Relaxed surfaces of Hf2RhPdSnAs (R3m)

Miller indices refer to the conventional cell with roughly a = 4.4 Å, c = 21.5 Å. A slab's termination, or an adsorbate's site, needn't be the most stable one. Unless it was free, the lattice is the bulk crystal's, which may come from another functional.

A (0001) slab (2 As, 4 Hf, 2 Pd, 2 Rh and 2 Sn atoms), relaxed in r2SCAN with the first 6 atoms held:
12
Lattice="4.375 0 0 -2.1875 3.7888 0 0 0 27.5528" pbc="T T F"
Sn 2.187 1.263 11.041
Pd 0 2.526 12.01
Hf 0 0 12.901
As 0 2.526 14.652
Rh 0 0 15.473
Hf 2.187 1.263 16.357
As 0 0 7.849
Rh 2.187 1.263 8.368
Hf 0 2.526 9.185
Sn 0 0 18.199
Pd 2.187 1.263 19.227
Hf 0 2.526 20.006

A (11-20) slab (5 As, 10 Hf, 5 Pd, 5 Rh and 5 Sn atoms), relaxed in r2SCAN:
30
Lattice="7.5777 0 0 2.5259 7.1517 0 0 0 23.75" pbc="T T F"
Sn 7.703 5.375 7.17
Pd 5.043 6.198 7.506
Hf 7.58 0.057 7.589
As 2.586 1.812 7.552
Hf 5.005 3.435 7.602
Rh 7.485 2.604 7.69
Hf 3.754 0.013 9.597
As 6.295 1.749 9.723
Hf 1.255 3.457 9.671
Sn 3.757 5.316 9.684
Pd 8.824 6.282 9.664
Rh 3.855 2.627 9.756
Hf 7.563 0.02 11.875
As 2.523 1.769 11.875
Rh 7.572 2.58 11.875
Hf 5.092 3.511 11.875
Sn 7.576 5.325 11.875
Pd 5.042 6.292 11.875
As 6.295 1.749 14.027
Rh 3.855 2.627 13.994
Hf 1.255 3.457 14.079
Sn 3.757 5.316 14.066
Pd 8.824 6.282 14.086
Hf 3.754 0.013 14.153
Rh 7.485 2.604 16.06
Hf 5.005 3.435 16.148
Hf 7.58 0.057 16.161
As 2.586 1.812 16.198
Pd 5.043 6.198 16.244
Sn 7.703 5.375 16.58

A (10-14) slab (10 As, 20 Hf, 10 Pd, 10 Rh and 10 Sn atoms), relaxed in r2SCAN with the first 32 atoms held:
60
Lattice="8.75 0 0 0 8.756 0 0 0 30.538" pbc="T T F"
Hf 2.187 6.589 12.143
Hf 6.562 6.589 12.143
Hf 2.187 2.113 12.213
Hf 6.562 2.113 12.213
Sn 0 4.341 12.185
Sn 4.375 4.341 12.185
As 0 8.748 12.165
As 4.375 8.748 12.165
Pd 0 6.589 13.689
Pd 4.375 6.589 13.689
Rh 0 2.12 13.754
Rh 4.375 2.12 13.754
Hf 0 0.019 15.238
Hf 4.375 0.019 15.238
As 2.187 2.177 15.26
As 6.562 2.177 15.26
Hf 0 4.299 15.307
Hf 4.375 4.299 15.307
Sn 2.187 6.527 15.28
Sn 6.562 6.527 15.28
Pd 2.187 0.019 16.784
Pd 6.562 0.019 16.784
Rh 2.187 4.306 16.849
Rh 6.562 4.306 16.849
Hf 2.187 2.205 18.333
Hf 6.562 2.205 18.333
As 0 4.363 18.354
As 4.375 4.363 18.354
Hf 2.187 6.485 18.402
Hf 6.562 6.485 18.402
Sn 0 8.713 18.374
Sn 4.375 8.713 18.374
Pd 0 2.111 7.706
Rh 0 6.551 7.954
Sn 2.47 2.142 8.85
Sn 6.28 2.142 8.85
Hf 0 4.34 9.11
Hf 4.375 4.794 9.141
As 2.245 6.579 9.084
As 6.505 6.579 9.085
Hf 0 8.717 9.248
Hf 4.375 8.407 9.25
Pd 2.197 4.343 10.608
Pd 6.553 4.344 10.608
Rh 2.207 8.724 10.721
Rh 6.543 8.724 10.721
Pd 4.383 2.219 19.898
Pd 8.742 2.219 19.899
Rh 0 6.466 19.871
Rh 4.375 6.466 19.871
As 6.562 6.52 21.344
Hf 0.197 4.405 21.418
Hf 4.178 4.405 21.418
As 2.187 6.528 21.42
Hf 0.064 8.659 21.408
Hf 4.31 8.658 21.408
Sn 6.562 2.176 21.646
Sn 2.187 2.128 21.679
Pd 6.562 4.562 22.749
Rh 6.562 8.499 22.665

A (01-12) slab (4 As, 8 Hf, 4 Pd, 4 Rh and 4 Sn atoms), relaxed in r2SCAN with the first 12 atoms held:
24
Lattice="4.375 0 0 0 7.5847 0 0 0 27.5315" pbc="T T F"
Hf 2.187 1.177 11.073
Hf 0 5.083 11.113
Pd 2.187 3.822 12.007
Rh 0 7.508 11.969
Sn 0 2.488 12.875
As 2.187 6.313 12.886
Hf 0 7.5 14.645
Hf 2.187 3.821 14.685
Rh 2.187 6.247 15.542
Pd 0 2.56 15.579
Sn 2.187 1.226 16.447
As 0 5.051 16.459
Hf 2.187 6.352 7.578
Hf 0 2.407 7.653
Pd 0 5.073 8.306
Rh 2.187 1.161 8.433
Sn 2.187 3.769 9.294
As 0 7.545 9.34
Hf 2.187 6.245 18.226
Hf 0 2.557 18.291
Rh 0 5.022 19.023
Pd 2.187 1.271 19.169
As 2.187 3.794 19.637
Sn 0 7.532 19.891

A (10-11) slab (8 As, 16 Hf, 8 Pd, 8 Rh and 8 Sn atoms), relaxed in r2SCAN with the first 20 atoms held:
48
Lattice="7.5847 0 0 2.5236 8.3782 0 0 0 29.9245" pbc="T T F"
Hf 4.963 3.074 12.178
Hf 6.225 7.263 12.178
Sn 6.273 0.395 13.103
Sn 7.535 4.584 13.103
Rh 3.709 1.167 13.576
Rh 4.971 5.356 13.576
Hf 1.284 1.898 14.023
Hf 2.545 6.087 14.023
As 3.776 3.432 14.962
As 5.037 7.621 14.962
Pd 1.284 4.182 15.422
Pd 2.546 8.371 15.422
Hf 4.963 0.79 15.909
Hf 6.225 4.979 15.909
Sn 7.535 2.299 16.834
Sn 8.797 6.489 16.834
Rh 4.971 3.072 17.307
Rh 6.233 7.261 17.307
Hf 2.545 3.802 17.754
Hf 3.807 7.991 17.754
As 2.583 3.779 7.682
Pd 6.039 0.457 7.952
Pd 7.567 4.577 7.964
Hf 3.51 1.306 8.587
Hf 4.729 5.348 8.56
Sn 7.393 6.869 9.242
Sn 6.235 2.727 9.256
Rh 4.873 7.656 9.877
Rh 3.729 3.457 10.019
Hf 7.501 0.011 10.18
Hf 8.837 4.204 10.209
As 2.461 1.515 11.294
As 3.739 5.755 11.291
Pd 7.571 2.285 11.629
Pd 8.819 6.486 11.631
As 3.785 1.175 18.642
As 5.055 5.307 18.672
Pd 1.306 1.885 19.139
Pd 2.566 6.079 19.16
Hf 6.308 2.682 19.598
Hf 7.517 6.856 19.658
Sn 7.504 0.027 20.744
Rh 4.915 0.783 20.797
Rh 6.293 4.978 20.836
Sn 1.41 4.127 20.899
Hf 2.472 1.242 21.391
Hf 3.967 5.973 21.371
As 6.088 7.323 22.143

A (01-15) slab (5 As, 10 Hf, 5 Pd, 5 Rh and 5 Sn atoms), relaxed in r2SCAN with the first 12 atoms held:
30
Lattice="4.375 0 0 2.1875 9.5406 0 0 0 28.5225" pbc="T T F"
Hf 4.375 9.068 11.84
Pd 2.187 7.563 12.196
Sn 4.375 6.001 12.502
Hf 4.375 2.953 13.18
Rh 2.187 1.455 13.542
As 4.375 0.003 13.945
Hf 2.187 6.56 14.68
Pd 4.375 5.056 15.036
Sn 2.187 3.494 15.342
Hf 2.187 0.446 16.02
Rh 2.187 8.488 16.382
As 4.375 7.036 16.785
Hf 4.375 7.79 7.804
Rh 2.187 6.431 8.062
As 4.375 4.875 8.26
Hf 4.375 2.167 8.89
Pd 2.187 0.599 9.214
Sn 2.187 8.595 9.677
Hf 2.188 5.406 10.372
Rh 4.375 3.886 10.764
As 2.187 2.471 11.087
Hf 4.375 4.101 17.568
Pd 2.187 2.516 17.829
Sn 4.375 0.991 18.179
Hf 2.186 7.437 18.893
Rh 4.373 6.083 19.189
As 2.186 4.499 19.627
Hf 2.187 1.815 20.317
Pd 4.374 0.18 20.674
Sn 4.374 8.245 20.922

A (01-18) slab (5 As, 10 Hf, 5 Pd, 5 Rh and 5 Sn atoms), relaxed in r2SCAN with the first 6 atoms held:
30
Lattice="4.375 0 0 0 12.3786 0 0 0 23.856" pbc="T T F"
Sn 0 3.079 11.917
As 0 9.289 11.946
Rh 2.187 10.794 11.886
Hf 0 12.335 11.878
Pd 2.187 4.67 11.978
Hf 0 6.216 11.976
Sn 0 9.182 7.269
As 0 2.951 7.515
Hf 0 0.148 7.612
Rh 2.187 4.594 7.646
Hf 0 6.095 7.64
Pd 2.187 10.985 7.621
Hf 2.187 3.047 9.645
Rh 0 1.44 9.743
Sn 2.187 6.21 9.746
Hf 2.187 9.383 9.711
As 2.187 0.03 9.778
Pd 0 7.785 9.765
Pd 0 1.527 14.129
As 2.187 6.231 14.112
Rh 0 7.682 14.073
Hf 2.187 9.252 14.107
Sn 2.187 12.357 14.117
Hf 2.187 3.132 14.206
Rh 2.187 4.702 16.118
Hf 0 6.132 16.11
Hf 0 0.134 16.339
Pd 2.187 10.89 16.316
As 0 3.007 16.356
Sn 0 9.152 16.536

A (11-23) slab (5 As, 10 Hf, 5 Pd, 5 Rh and 5 Sn atoms), relaxed in r2SCAN with the first 11 atoms held:
30
Lattice="7.5777 0 0 -1.2629 7.4788 0 0 0 25.1984" pbc="T T F"
Sn 3.789 4.443 11.14
Pd 1.263 5.369 11.423
Hf 6.315 6.221 11.684
As 2.526 0.417 12.196
Rh 0 1.202 12.436
Hf 5.052 2.047 12.694
Sn 0 3.803 13.231
Pd 5.052 4.729 13.515
Hf 2.526 5.581 13.775
As 5.052 7.256 14.288
Rh 3.789 0.562 14.528
Hf 0.361 0.051 7.943
As 2.576 1.642 8.136
Rh -0.128 2.441 8.5
Hf 4.933 3.301 8.61
Sn 0.058 5.061 8.923
Pd 4.973 5.966 9.229
Hf 2.428 6.858 9.464
As 6.268 0.986 10.143
Rh 3.841 1.815 10.433
Hf 1.269 2.676 10.636
Hf 1.245 1.394 14.835
Sn 3.745 3.191 15.375
Pd 1.219 4.065 15.628
Hf 6.343 4.953 15.928
As 1.256 6.646 16.371
Rh 6.181 7.462 16.5
Hf 4.899 0.674 16.762
Sn -0.072 2.468 17.529
Pd 5.047 3.264 17.664

A (10-17) slab (5 As, 10 Hf, 5 Pd, 5 Rh and 5 Sn atoms), relaxed in r2SCAN with the first 12 atoms held:
30
Lattice="4.375 0 0 -2.1875 11.3712 0 0 0 26.2816" pbc="T T F"
Hf 2.187 5.494 10.981
Rh 0 10.058 11.364
Sn 0 3.343 11.633
Hf 2.187 1.206 12.266
Pd 0 5.916 12.468
As 2.187 10.523 12.797
Hf 0 8.44 13.364
Rh 0 1.632 13.747
Sn 2.187 6.288 14.016
Hf 0 4.152 14.649
Pd 2.187 8.861 14.851
As 2.187 2.098 15.18
Pd 0 0.091 7.754
Hf 0 6.262 8.03
As 2.188 4.52 8.116
Hf 0 2.704 8.617
Rh 2.187 7.21 9.028
Sn 2.188 0.392 9.129
Hf 2.188 9.659 9.85
Pd 2.188 2.884 10.157
As 0 7.622 10.479
Hf 0 0.032 15.823
Rh 2.187 4.527 16.052
Sn 0 9.299 16.569
Hf 2.188 7.051 16.93
Pd 2.188 0.616 17.25
As 0 4.825 17.524
Hf 2.187 3.126 18.23
Rh 0 7.18 18.256
Sn 0 1.285 18.74

A (11-26) slab (12 As, 24 Hf, 12 Pd, 12 Rh and 12 Sn atoms), relaxed in r2SCAN with the first 28 atoms held:
72
Lattice="8.756 0 0 -4.372 14.5111 0 0 0 26.2547" pbc="T T F"
Rh 6.504 7.236 11.232
Rh 4.318 14.491 11.232
Pd 4.403 0.008 11.291
Pd 2.218 7.263 11.291
Hf -0.073 2.616 11.693
Hf -2.259 9.872 11.693
Hf 4.403 2.646 11.756
Hf 2.217 9.901 11.756
Sn 2.155 0.649 12.651
As 6.562 0.658 12.669
Sn -0.031 7.905 12.651
As 4.376 7.913 12.669
Rh 6.504 3.279 13.098
Rh 4.318 10.534 13.098
Pd 2.218 3.306 13.157
Pd 0.032 10.562 13.157
Hf 2.217 5.944 13.622
Hf 6.497 5.915 13.559
Hf 0.031 13.2 13.622
Hf 4.311 13.17 13.559
Sn -0.031 3.948 14.517
As 4.376 3.956 14.535
Sn -2.217 11.203 14.517
As 2.19 11.212 14.535
Pd 0.032 6.605 15.023
Rh 4.318 6.577 14.964
Rh 2.132 13.833 14.964
Pd -2.154 13.86 15.023
Pd 6.737 0.757 7.625
Rh 1.937 0.889 7.74
Hf 2.093 3.307 8.194
Hf 6.61 3.334 8.186
Hf -0.118 10.254 8.384
Hf 4.431 10.299 8.368
Sn 4.364 1.272 8.753
Sn 2.175 8.437 8.763
As -0.056 1.382 9.025
As -2.231 8.548 8.993
Pd 2.205 11.237 9.339
Pd 4.415 4.041 9.366
Rh -2.271 11.256 9.437
Rh -0.098 4.035 9.452
Hf -0.099 6.665 9.784
Hf 4.426 6.701 9.768
Hf -2.273 13.874 9.817
Hf 2.228 13.857 9.837
As 6.536 4.645 10.842
Sn 2.176 4.652 10.809
Sn -0.013 11.89 10.811
As 4.353 11.883 10.841
Hf 6.511 1.953 15.453
Hf 4.332 9.193 15.476
Hf 2.214 2.003 15.567
Hf 0.003 9.232 15.551
As 4.391 0.11 16.338
As 2.194 7.352 16.369
Sn 8.723 0.058 16.486
Sn 6.544 7.066 16.574
Rh 4.405 2.746 16.725
Rh 2.162 9.961 16.762
Pd -0.082 2.732 16.892
Pd -2.215 9.825 16.901
Hf 3.955 5.277 17.154
Hf 2.135 12.496 17.23
Hf 0.485 5.325 17.278
Hf -2.184 12.439 17.352
As 2.197 3.499 18.017
Sn 6.568 4.234 18.017
As 0.019 10.718 18.068
Sn 4.309 10.5 18.316
Rh -0.027 13.201 18.34
Pd 4.338 13.087 18.704

A (02-21) slab (6 As, 12 Hf, 6 Pd, 6 Rh and 6 Sn atoms), relaxed in r2SCAN with the first 14 atoms held:
36
Lattice="4.375 0 0 -2.1875 14.3591 0 0 0 25.8549" pbc="T T F"
Sn 2.187 4.961 10.807
Hf 2.187 10.256 11.274
Pd 2.187 13.05 11.521
As 0 1.323 11.753
Hf 0 6.703 12.228
Rh 0 9.265 12.454
Sn 0 11.974 12.694
Hf 2.187 2.91 13.161
Pd 2.187 5.704 13.408
As 2.187 8.336 13.64
Hf 2.187 13.716 14.115
Rh 0 1.919 14.342
Sn 0 4.628 14.581
Hf 0 9.923 15.048
Hf 0 10.45 7.743
Pd 0 13.338 7.798
As 2.187 1.697 8.172
Hf 2.187 6.948 8.475
Rh 2.188 9.485 8.761
Sn 2.188 12.296 8.829
Hf 0 3.088 9.274
Pd 0 5.936 9.508
As 0 8.572 9.935
Hf 0 14.092 10.276
Rh 2.187 2.268 10.706
Pd 0 12.702 15.299
As 2.187 0.976 15.47
Hf 2.188 6.348 16.067
Rh 2.187 8.921 16.131
Sn 2.187 11.625 16.727
Hf 0 2.497 16.912
As 0 7.877 17.051
Pd 0 5.276 17.228
Hf -0.001 13.413 17.734
Rh 2.188 1.556 17.92
Sn 2.188 4.182 18.348
